Relaxed structures: R3m NiS(11-20) on Fd-3m HfMo2(100)

5 cells of NiS(11-20) on 3 of HfMo2(100), with [1-105] along [001]; the film is strained by +2.5% and −2.6% in the plane and +0.0% along its normal. The learned potential PET-MAD placed the film on the substrate, for up to three pairs of terminations. DFT then relaxed up to 6 Å on each side of the interface, with the rest of the substrate held and the rest of the film rigid, and the same atoms of each slab alone.

The interface (21 Hf, 42 Mo, 45 Ni and 45 S atoms), relaxed in r2SCAN+rVV10:
153
Lattice="5.3282 5.3282 0 -10.6565 5.3282 0 0 0 40.32" pbc="T T F"
Mo -7.984 4.164 7.113
Mo -2.656 4.164 7.113
Mo 2.672 4.164 7.113
Mo -7.984 6.458 7.133
Mo -2.656 6.458 7.133
Mo 2.673 6.458 7.133
Hf -10.646 5.33 7.987
Hf -5.318 5.33 7.987
Hf 0.011 5.33 7.987
Mo -3.995 2.67 8.843
Mo -1.319 2.666 8.846
Mo 1.333 2.67 8.843
Mo -6.647 7.994 8.846
Mo -3.995 7.999 8.843
Mo -1.319 7.994 8.846
Hf -7.987 5.327 9.83
Hf -2.658 5.327 9.83
Hf 2.67 5.327 9.83
Mo 0.003 1.328 10.721
Mo -5.325 3.996 10.727
Mo 0.003 3.996 10.727
Mo -5.325 6.657 10.721
Mo 0.003 6.657 10.721
Mo -5.325 9.324 10.727
Hf -2.664 2.665 11.671
Hf 2.665 2.665 11.671
Hf -2.664 7.994 11.671
Mo -9.324 5.328 12.607
Mo -6.66 5.328 12.607
Mo -3.996 5.328 12.607
Mo -1.332 5.328 12.607
Mo 1.332 5.328 12.607
Mo 3.996 5.328 12.607
Hf -5.328 2.664 13.549
Hf 0 2.664 13.549
Hf -5.328 7.992 13.549
Mo -8.007 4.003 14.491
Mo -2.664 3.977 14.494
Mo 2.669 3.999 14.509
Mo 2.679 6.645 14.492
Mo -8.006 6.674 14.493
Mo -2.669 6.653 14.483
Hf -5.34 5.344 15.375
Hf -0.006 5.312 15.413
Hf -5.324 10.652 15.472
Mo -1.354 8.001 16.318
Mo -3.975 2.664 16.351
Mo -1.319 2.651 16.418
Mo 1.327 2.675 16.418
Mo -6.667 7.99 16.409
Mo -4.006 7.997 16.409
Hf -2.697 5.321 17.264
Hf 2.665 5.287 17.304
Hf -8.015 5.351 17.269
Mo -5.352 4.12 18.13
Mo 0.124 6.619 18.056
Mo -5.348 6.53 18.161
Mo -0.022 1.29 18.325
Mo -0.041 4.086 18.261
Mo -5.26 9.31 18.386
Hf -2.63 8.053 19.248
Hf -2.727 2.576 19.348
Hf 2.517 2.619 19.327
S -1.533 5.689 19.603
Ni -8.868 5.36 19.695
S 3.911 5.23 19.756
Ni 1.739 5.328 19.827
Ni -3.646 4.999 19.96
S -5.68 7.476 20.23
S -0.224 2.816 20.252
S -5.496 3.84 20.395
Ni 0.079 7.021 20.529
Ni -4.646 9.1 21.231
S -8.321 5.596 21.721
S 1.951 6.744 21.695
S 2.312 3.488 21.815
S -2.872 7.77 21.796
S -2.946 4.605 21.987
Ni -1.332 3.106 22.145
Ni 3.882 5.17 22.108
Ni -6.664 4.121 22.228
Ni -6.695 7.351 22.179
Ni -1.358 6.212 22.385
S -0.346 1.482 23.302
Ni 1.817 1.878 23.39
S -5.637 5.805 23.413
S -5.599 9.038 23.36
Ni -3.482 2.996 23.472
S -0.274 4.694 23.535
Ni 1.829 5.123 23.473
Ni -3.511 6.197 23.521
S -0.296 7.896 23.524
Ni -3.469 9.421 23.484
Ni 3.963 5.188 24.645
Ni -1.362 2.99 24.669
Ni -6.707 4.109 24.71
Ni -6.718 7.278 24.677
Ni -1.384 6.233 24.782
S -2.954 1.487 25.015
S 2.393 3.628 25.029
S -8.314 5.769 25.01
S -2.994 7.907 25.042
S -2.96 4.701 25.072
S -0.301 2.577 26.595
S -5.63 3.642 26.595
S -0.301 5.774 26.595
S -5.63 6.839 26.595
S -5.63 10.036 26.595
Ni 1.299 4.097 26.935
Ni -4.03 5.163 26.935
Ni -9.358 6.229 26.935
Ni 1.299 7.294 26.935
Ni -4.03 8.36 26.935
Ni -0.811 0.905 28.182
S 2.371 2.566 28.183
S -2.957 3.631 28.183
Ni -0.811 4.102 28.182
S -8.285 4.697 28.183
Ni -6.139 5.168 28.182
S 2.371 5.763 28.183
S -2.957 6.829 28.183
Ni -0.811 7.299 28.182
Ni -6.139 8.364 28.182
Ni 1.298 4.122 29.411
Ni -4.03 5.188 29.411
Ni -9.358 6.254 29.411
Ni 1.298 7.319 29.411
Ni -4.03 8.385 29.411
S -0.326 2.491 29.744
S -5.654 3.557 29.744
S -0.326 5.688 29.744
S -5.654 6.754 29.744
S -5.654 9.951 29.744
S -3.115 1.952 31.421
S 2.213 4.083 31.421
S -3.115 5.149 31.421
S -8.443 6.214 31.421
S -3.115 8.346 31.421
Ni -1.084 2.346 31.772
Ni -6.412 3.411 31.772
Ni 4.244 4.477 31.772
Ni -1.084 5.543 31.772
Ni -6.412 6.608 31.772
Ni 1.188 2.467 32.408
Ni -4.14 3.533 32.408
Ni 1.188 5.664 32.408
Ni -4.14 6.73 32.408
Ni -4.14 9.927 32.408
S -0.23 0.835 33.151
S -0.231 4.032 33.151
S -5.559 5.097 33.151
S -0.23 7.229 33.151
S -5.559 8.294 33.151

The strained slab of R3m NiS(11-20) alone (45 Ni and 45 S atoms), relaxed in r2SCAN+rVV10:
90
Lattice="5.3282 5.3282 0 -10.6565 5.3282 0 0 0 26.88" pbc="T T F"
S -0.901 2.679 6.94
S -6.23 3.745 6.94
S 4.427 4.811 6.94
S -0.901 5.877 6.941
S -6.23 6.942 6.94
Ni 0.374 1.095 7.682
Ni 0.373 4.292 7.684
Ni -4.954 5.357 7.681
Ni 0.372 7.489 7.686
Ni -4.956 8.555 7.686
S 1.674 2.685 8.364
S -3.654 3.751 8.363
S -8.982 4.816 8.364
S 1.674 5.882 8.364
S -3.655 6.947 8.364
Ni -1.732 2.959 8.959
Ni -7.06 4.025 8.959
Ni 3.597 5.091 8.959
Ni -1.732 6.156 8.959
Ni -7.06 7.221 8.96
S -0.774 1.424 10.196
S -0.774 4.621 10.195
S -6.102 5.687 10.196
S -0.774 7.818 10.195
S -6.102 8.884 10.195
Ni 1.347 1.793 10.315
Ni -3.981 2.86 10.315
Ni 1.347 4.99 10.315
Ni -3.981 6.055 10.315
Ni -3.981 9.254 10.315
Ni -1.831 2.896 11.45
Ni -7.16 3.962 11.45
Ni 3.497 5.027 11.45
Ni -1.831 6.093 11.45
Ni -7.16 7.159 11.45
S 1.901 3.518 11.804
S -3.427 4.584 11.804
S -8.755 5.65 11.804
S 1.901 6.716 11.803
S -3.427 7.781 11.803
S -0.769 2.455 13.357
S -6.097 3.521 13.357
S 4.559 4.587 13.357
S -0.769 5.652 13.357
S -6.097 6.718 13.357
Ni 0.831 3.976 13.697
Ni -4.497 5.042 13.697
Ni -9.826 6.107 13.697
Ni 0.831 7.173 13.697
Ni -4.497 8.239 13.697
Ni -1.278 0.784 14.944
S 1.903 2.445 14.945
S -3.425 3.51 14.945
Ni -1.278 3.981 14.944
S -8.753 4.576 14.945
Ni -6.607 5.046 14.944
S 1.903 5.641 14.945
S -3.425 6.707 14.945
Ni -1.279 7.178 14.944
Ni -6.607 8.243 14.944
Ni 0.831 4.001 16.173
Ni -4.497 5.067 16.173
Ni -9.826 6.133 16.173
Ni 0.831 7.198 16.173
Ni -4.497 8.264 16.173
S -0.793 2.37 16.506
S -6.122 3.436 16.506
S -0.793 5.567 16.506
S -6.122 6.633 16.506
S -6.122 9.83 16.506
S -3.582 1.831 18.183
S 1.746 3.962 18.183
S -3.582 5.028 18.183
S -8.911 6.093 18.183
S -3.583 8.224 18.183
Ni -1.552 2.224 18.534
Ni 3.776 4.356 18.534
Ni -1.552 5.421 18.534
Ni -6.88 6.487 18.534
Ni -1.552 8.618 18.534
Ni 0.72 2.346 19.17
Ni -4.608 3.411 19.17
Ni 0.72 5.543 19.17
Ni -4.608 6.608 19.17
Ni -4.608 9.805 19.17
S -0.698 0.714 19.913
S -0.698 3.91 19.913
S -6.026 4.976 19.913
S -0.698 7.107 19.913
S -6.026 8.173 19.913

The interface (21 Hf, 42 Mo, 45 Ni and 45 S atoms), relaxed in r2SCAN+rVV10:
153
Lattice="5.3282 5.3282 0 -10.6565 5.3282 0 0 0 40.32" pbc="T T F"
Mo -7.984 4.164 7.152
Mo -2.656 4.164 7.152
Mo 2.672 4.164 7.152
Mo -7.984 6.458 7.172
Mo -2.656 6.458 7.172
Mo 2.673 6.458 7.172
Hf -10.646 5.33 8.027
Hf -5.318 5.33 8.027
Hf 0.011 5.33 8.027
Mo -3.995 2.67 8.883
Mo -1.319 2.666 8.885
Mo 1.333 2.67 8.883
Mo -6.647 7.994 8.885
Mo -3.995 7.999 8.883
Mo -1.319 7.994 8.885
Hf -7.987 5.327 9.869
Hf -2.658 5.327 9.869
Hf 2.67 5.327 9.869
Mo 0.003 1.328 10.761
Mo -5.325 3.996 10.767
Mo 0.003 3.996 10.767
Mo -5.325 6.657 10.761
Mo 0.003 6.657 10.761
Mo -5.325 9.324 10.767
Hf -2.664 2.665 11.71
Hf 2.665 2.665 11.71
Hf -2.664 7.994 11.71
Mo -9.324 5.328 12.646
Mo -6.66 5.328 12.646
Mo -3.996 5.328 12.646
Mo -1.332 5.328 12.646
Mo 1.332 5.328 12.646
Mo 3.996 5.328 12.646
Hf -5.328 2.664 13.588
Hf 0 2.664 13.588
Hf -5.328 7.992 13.588
Mo -7.999 4.007 14.512
Mo -2.662 3.996 14.521
Mo 2.654 4.001 14.546
Mo -7.987 6.681 14.54
Mo -2.675 6.669 14.521
Mo 2.657 6.658 14.533
Hf 0.001 0 15.435
Hf -5.359 5.349 15.465
Hf 0.003 5.319 15.496
Mo -4.018 2.679 16.427
Mo -1.358 2.681 16.383
Mo -6.62 7.982 16.449
Mo -3.993 7.988 16.427
Mo -1.342 7.98 16.395
Mo 1.363 2.689 16.463
Hf -8.015 5.347 17.263
Hf -2.74 5.346 17.257
Hf 2.689 5.364 17.335
Mo -0.027 1.335 18.161
Mo -5.414 4.082 18.198
Mo -5.235 9.411 18.207
Mo 0.02 6.568 18.3
Mo 0.066 4.007 18.386
Mo -5.227 6.635 18.532
Hf -2.658 8.078 19.179
Hf -7.89 7.884 19.332
Hf -2.992 2.844 19.376
S -1.727 5.25 19.513
S -7.094 5.42 19.685
Ni 1.863 5.522 19.778
S 3.892 4.703 19.941
S -0.676 2.311 20.237
S -0.375 7.974 20.241
Ni -10.187 5.755 20.645
Ni -5.111 8.528 20.56
Ni -4.786 4.673 20.65
S -4.03 6.696 20.808
Ni 0.667 3.809 20.887
S 1.871 2.146 21.761
S -3.535 3.452 21.996
Ni -7.01 4.729 21.956
S 1.49 5.51 22.02
Ni 3.615 6.095 21.962
Ni -1.889 7.471 21.972
S -3.813 9.578 22.027
Ni -1.47 3.925 22.199
Ni -6.84 8.144 22.323
Ni -4.394 7.514 22.881
Ni 0.455 7.104 23.084
Ni 0.521 0.574 23.159
Ni 0.728 3.663 23.227
Ni -4.808 4.861 23.206
S -1.31 5.788 23.262
S 4.116 4.626 23.431
S -6.28 6.444 23.409
S -0.952 2.338 23.534
S -6.358 3.408 23.536
S 1.577 6.554 25.043
S -3.691 7.546 24.998
S 1.66 3.311 25.098
S -3.707 4.403 25.08
S -9.045 5.458 25.054
Ni -2.101 2.745 25.389
Ni -7.429 3.81 25.389
Ni 3.227 4.876 25.389
Ni -2.101 5.942 25.389
Ni -7.429 7.007 25.389
S -1.029 1.213 26.637
Ni 1.118 1.684 26.636
Ni -4.211 2.749 26.636
S -1.029 4.41 26.637
Ni 1.118 4.881 26.636
S -6.357 5.476 26.637
Ni -4.211 5.946 26.636
S -1.029 7.607 26.637
S -6.357 8.673 26.637
Ni -4.211 9.143 26.636
Ni -2.1 2.746 27.885
Ni -7.428 3.812 27.885
Ni 3.228 4.878 27.885
Ni -2.1 5.943 27.885
Ni -7.428 7.009 27.885
S 1.628 3.358 28.224
S -3.7 4.424 28.224
S -9.028 5.489 28.224
S 1.628 6.555 28.224
S -3.7 7.62 28.224
S -1.075 2.351 29.818
S -6.404 3.417 29.818
S 4.253 4.482 29.818
S -1.075 5.548 29.818
S -6.404 6.614 29.818
Ni 0.503 0.618 30.013
Ni 0.503 3.815 30.013
Ni -4.825 4.881 30.013
Ni 0.503 7.012 30.013
Ni -4.825 8.078 30.013
Ni -1.486 0.811 31.342
Ni -1.486 4.008 31.342
Ni -6.815 5.074 31.342
Ni -1.486 7.205 31.342
Ni -6.815 8.271 31.342
S 1.746 3.045 31.676
S -3.582 4.111 31.676
S -8.91 5.177 31.676
S 1.746 6.242 31.676
S -3.582 7.308 31.676
Ni 0.593 1.457 32.52
Ni -4.736 2.522 32.52
Ni 0.593 4.653 32.52
Ni -4.736 5.719 32.52
Ni -4.736 8.916 32.52
S -0.742 3.044 33.209
S -6.07 4.109 33.209
S 4.586 5.175 33.209
S -0.742 6.241 33.209
S -6.07 7.306 33.209

The strained slab of R3m NiS(11-20) alone (45 Ni and 45 S atoms), relaxed in r2SCAN+rVV10:
90
Lattice="5.3282 5.3282 0 -10.6565 5.3282 0 0 0 26.88" pbc="T T F"
S -0.813 2.995 6.875
S -6.142 4.061 6.875
S 4.514 5.127 6.876
S -0.814 6.192 6.876
S -6.142 7.258 6.875
Ni 0.555 1.407 7.515
Ni -4.774 2.473 7.516
Ni 0.555 4.605 7.515
Ni -4.773 5.67 7.515
Ni -4.773 8.867 7.515
S 1.712 2.999 8.399
S -3.616 4.064 8.399
S -8.944 5.13 8.399
S 1.712 6.196 8.4
S -3.616 7.261 8.399
Ni -1.51 0.819 8.741
Ni -1.509 4.017 8.739
Ni -6.837 5.082 8.74
Ni -1.51 7.213 8.741
Ni -6.838 8.279 8.74
Ni 0.496 0.685 10.037
Ni 0.496 3.883 10.037
Ni -4.832 4.948 10.037
Ni 0.496 7.08 10.037
Ni -4.833 8.146 10.037
S -1.068 2.356 10.262
S -6.396 3.422 10.262
S 4.26 4.487 10.262
S -1.068 5.553 10.262
S -6.396 6.619 10.262
S 1.614 3.373 11.853
S -3.714 4.439 11.853
S -9.043 5.504 11.853
S 1.614 6.57 11.854
S -3.714 7.636 11.853
Ni -2.111 2.772 12.19
Ni -7.439 3.838 12.19
Ni 3.217 4.903 12.19
Ni -2.111 5.969 12.19
Ni -7.439 7.035 12.19
S -1.039 1.24 13.438
Ni 1.108 1.711 13.437
Ni -4.221 2.777 13.437
S -1.039 4.438 13.438
Ni 1.108 4.908 13.437
S -6.367 5.503 13.438
Ni -4.221 5.973 13.437
S -1.039 7.634 13.438
S -6.367 8.7 13.438
Ni -4.221 9.171 13.437
Ni -2.11 2.774 14.687
Ni -7.438 3.839 14.687
Ni 3.218 4.905 14.687
Ni -2.11 5.971 14.687
Ni -7.438 7.036 14.687
S 1.618 3.385 15.025
S -3.71 4.451 15.025
S -9.038 5.516 15.025
S 1.618 6.582 15.025
S -3.71 7.648 15.025
S -1.085 2.378 16.619
S -6.414 3.444 16.619
S 4.243 4.51 16.619
S -1.085 5.575 16.619
S -6.414 6.641 16.619
Ni 0.493 0.646 16.815
Ni 0.493 3.842 16.815
Ni -4.835 4.908 16.815
Ni 0.493 7.04 16.815
Ni -4.835 8.105 16.815
Ni -1.496 0.838 18.143
Ni -1.496 4.035 18.143
Ni -6.825 5.101 18.143
Ni -1.496 7.232 18.143
Ni -6.825 8.298 18.143
S 1.736 3.073 18.477
S -3.592 4.138 18.477
S -8.92 5.204 18.477
S 1.736 6.269 18.477
S -3.592 7.335 18.477
Ni 0.583 1.484 19.322
Ni -4.746 2.549 19.322
Ni 0.583 4.681 19.322
Ni -4.746 5.746 19.322
Ni -4.746 8.943 19.322
S -0.752 3.071 20.011
S -6.08 4.137 20.011
S 4.576 5.202 20.011
S -0.752 6.268 20.011
S -6.08 7.333 20.011

The interface (21 Hf, 42 Mo, 45 Ni and 45 S atoms), relaxed in r2SCAN+rVV10:
153
Lattice="5.3282 5.3282 0 -10.6565 5.3282 0 0 0 40.32" pbc="T T F"
Mo -7.984 4.164 7.235
Mo -2.656 4.164 7.235
Mo 2.672 4.164 7.235
Mo -7.984 6.458 7.256
Mo -2.656 6.458 7.256
Mo 2.673 6.458 7.256
Hf -10.646 5.33 8.11
Hf -5.318 5.33 8.11
Hf 0.011 5.33 8.11
Mo -3.995 2.67 8.966
Mo -1.319 2.666 8.968
Mo 1.333 2.67 8.966
Mo -6.647 7.994 8.968
Mo -3.995 7.999 8.966
Mo -1.319 7.994 8.968
Hf -7.987 5.327 9.952
Hf -2.658 5.327 9.952
Hf 2.67 5.327 9.952
Mo 0.003 1.328 10.844
Mo -5.325 6.657 10.844
Mo 0.003 6.657 10.844
Mo -5.325 3.996 10.85
Mo 0.003 3.996 10.85
Mo -5.325 9.324 10.85
Hf -2.664 2.665 11.793
Hf 2.665 2.665 11.793
Hf -2.664 7.994 11.793
Mo -9.324 5.328 12.729
Mo -6.66 5.328 12.729
Mo -3.996 5.328 12.729
Mo -1.332 5.328 12.729
Mo 1.332 5.328 12.729
Mo 3.996 5.328 12.729
Hf -5.328 2.664 13.671
Hf 0 2.664 13.671
Hf -5.328 7.992 13.671
Mo -2.662 3.983 14.616
Mo 2.652 3.997 14.634
Mo -7.997 6.672 14.607
Mo -2.666 6.656 14.591
Mo 2.658 6.654 14.625
Mo -2.673 9.326 14.591
Hf 5.313 5.317 15.546
Hf -5.337 5.352 15.546
Hf 0.006 5.298 15.579
Mo -1.337 2.629 16.53
Mo -3.977 2.668 16.532
Mo -6.689 8.003 16.509
Mo -3.977 7.995 16.477
Mo -1.28 7.992 16.452
Mo 1.315 2.66 16.551
Hf -8.009 5.328 17.319
Hf -2.694 5.313 17.336
Hf 2.674 5.317 17.446
Mo -5.327 4.134 18.344
Mo 0.004 1.202 18.366
Mo 0.046 6.6 18.359
Mo -5.263 6.761 18.399
Mo 0.01 3.944 18.488
Mo -5.319 9.315 18.474
Hf -2.528 8.011 19.07
Hf 2.526 2.536 19.418
Hf -2.955 2.809 19.582
S -1.576 5.31 19.638
S -6.861 5.532 19.657
Ni 1.757 5.343 19.857
Ni -8.967 5.051 19.981
Ni -3.695 5.636 19.985
S 3.799 4.667 20.15
S -0.226 8.071 20.308
S -0.533 2.258 20.387
Ni -4.224 8.028 20.824
Ni 0.54 3.747 21.494
Ni -1.982 1.107 21.647
Ni -6.534 8.383 21.56
Ni -1.923 4.845 21.775
Ni -7.262 5.883 21.782
Ni -1.875 7.838 21.848
S 2.169 2.363 22.013
S 1.363 5.68 21.961
S -3.473 6.413 22.047
S -3.113 3.098 22.108
S -3.338 9.602 22.051
S -0.741 0.879 23.542
S -0.712 4.179 23.519
S -6.04 5.248 23.541
S -5.91 8.377 23.599
S -0.8 7.41 23.686
Ni 0.915 2.544 23.878
Ni -4.437 3.56 23.906
Ni 0.817 5.835 24.041
Ni -4.433 6.78 24.01
Ni -4.428 10.024 23.959
Ni -1.206 2.498 25.127
S 1.963 4.251 25.141
S -3.356 2.097 25.229
Ni -6.545 3.644 25.202
Ni 4.104 4.654 25.174
S -3.359 5.268 25.206
Ni -1.256 5.756 25.245
S -8.69 6.386 25.176
Ni -6.546 6.8 25.198
S -3.352 8.51 25.211
Ni 0.89 2.565 26.449
Ni -4.438 3.631 26.449
Ni 0.89 5.762 26.449
Ni -4.438 6.828 26.449
Ni -4.438 10.025 26.449
S -0.71 1.046 26.788
S -0.71 4.242 26.788
S -6.038 5.308 26.788
S -0.71 7.439 26.788
S -6.038 8.505 26.788
S 1.953 2.109 28.348
S -3.375 3.174 28.348
S 1.953 5.306 28.348
S -3.375 6.371 28.348
S -3.375 9.568 28.348
Ni -1.802 1.534 28.694
Ni 3.526 3.665 28.694
Ni -1.802 4.731 28.694
Ni -7.13 5.796 28.694
Ni -1.802 7.927 28.694
S -0.721 3.229 29.897
S -6.049 4.295 29.897
S 4.608 5.36 29.897
S -0.721 6.426 29.897
S -6.049 7.492 29.897
Ni 1.433 3.494 29.962
Ni -3.895 4.56 29.962
Ni -9.223 5.626 29.962
Ni 1.433 6.691 29.962
Ni -3.895 7.757 29.962
Ni -1.682 1.6 31.189
Ni 3.646 3.731 31.189
Ni -1.682 4.797 31.189
Ni -7.01 5.863 31.189
Ni -1.682 7.994 31.189
S -3.474 2.814 31.623
S 1.855 4.945 31.623
S -3.474 6.011 31.623
S -8.802 7.076 31.623
S -3.474 9.208 31.623
Ni 0.554 3.333 32.489
Ni -4.774 4.399 32.489
Ni -10.103 5.464 32.489
Ni 0.554 6.53 32.489
Ni -4.774 7.596 32.489
S -0.717 1.708 33.178
S -0.717 4.905 33.178
S -6.045 5.971 33.178
S -0.717 8.102 33.178
S -6.045 9.168 33.178

The strained slab of R3m NiS(11-20) alone (45 Ni and 45 S atoms), relaxed in r2SCAN+rVV10:
90
Lattice="5.3282 5.3282 0 -10.6565 5.3282 0 0 0 26.88" pbc="T T F"
S -0.582 2.184 6.883
S -5.907 6.484 6.882
S -6.155 3.32 7.139
S -0.766 5.363 7.11
S -6.238 9.656 7.223
Ni 0.732 3.823 7.711
Ni -4.605 4.896 7.701
Ni -9.962 5.911 7.736
Ni -4.617 8.14 7.734
Ni 0.648 7.057 7.782
Ni -1.492 3.517 8.397
Ni -6.867 5.036 8.373
Ni 3.767 6.09 8.389
Ni -1.579 6.936 8.435
Ni -6.838 7.782 8.411
S 1.746 2.228 8.732
S -3.574 3.331 8.734
S 1.735 5.485 8.728
S -3.606 6.534 8.742
S -3.559 9.735 8.769
S -0.799 0.655 10.433
S -0.792 3.815 10.43
S -6.104 4.915 10.425
S -0.824 7.031 10.441
S -6.142 8.081 10.443
Ni 0.829 2.311 10.767
Ni -4.505 3.376 10.761
Ni 0.817 5.519 10.758
Ni -4.507 6.581 10.773
Ni -4.509 9.782 10.768
S -3.425 1.844 11.972
Ni -1.287 2.243 12
Ni -6.616 3.309 11.984
S 1.904 3.977 11.967
Ni 4.035 4.37 11.979
S -3.422 5.04 11.976
Ni -1.292 5.43 11.986
S -8.752 6.102 11.983
Ni -6.618 6.497 12.004
S -3.423 8.238 11.969
Ni 0.826 2.268 13.249
Ni -4.502 3.333 13.249
Ni 0.826 5.464 13.249
Ni -4.502 6.53 13.249
Ni -4.502 9.727 13.249
S -0.774 0.748 13.588
S -0.774 3.945 13.588
S -6.102 5.01 13.588
S -0.774 7.142 13.588
S -6.102 8.207 13.588
S -3.439 2.877 15.148
S 1.889 5.008 15.148
S -3.439 6.073 15.148
S -8.768 7.139 15.148
S -3.439 9.27 15.148
Ni -1.866 1.236 15.494
Ni -1.866 4.433 15.494
Ni -7.194 5.498 15.494
Ni -1.866 7.63 15.494
Ni -7.194 8.695 15.494
S -0.785 2.931 16.697
S -6.113 3.997 16.697
S 4.544 5.063 16.697
S -0.785 6.128 16.697
S -6.113 7.194 16.697
Ni 1.369 3.197 16.762
Ni -3.959 4.262 16.762
Ni -9.287 5.328 16.762
Ni 1.369 6.393 16.762
Ni -3.959 7.459 16.762
Ni -1.746 1.302 17.989
Ni -1.746 4.499 17.989
Ni -7.074 5.565 17.989
Ni -1.746 7.696 17.989
Ni -7.074 8.762 17.989
S -3.538 2.516 18.423
S 1.791 4.647 18.423
S -3.538 5.713 18.423
S -8.866 6.779 18.423
S -3.538 8.91 18.423
Ni 0.49 3.035 19.288
Ni -4.838 4.101 19.288
Ni -10.167 5.166 19.288
Ni 0.49 6.232 19.288
Ni -4.838 7.298 19.288
S -0.781 1.411 19.978
S -0.781 4.608 19.978
S -6.109 5.673 19.978
S -0.781 7.805 19.978
S -6.109 8.87 19.978
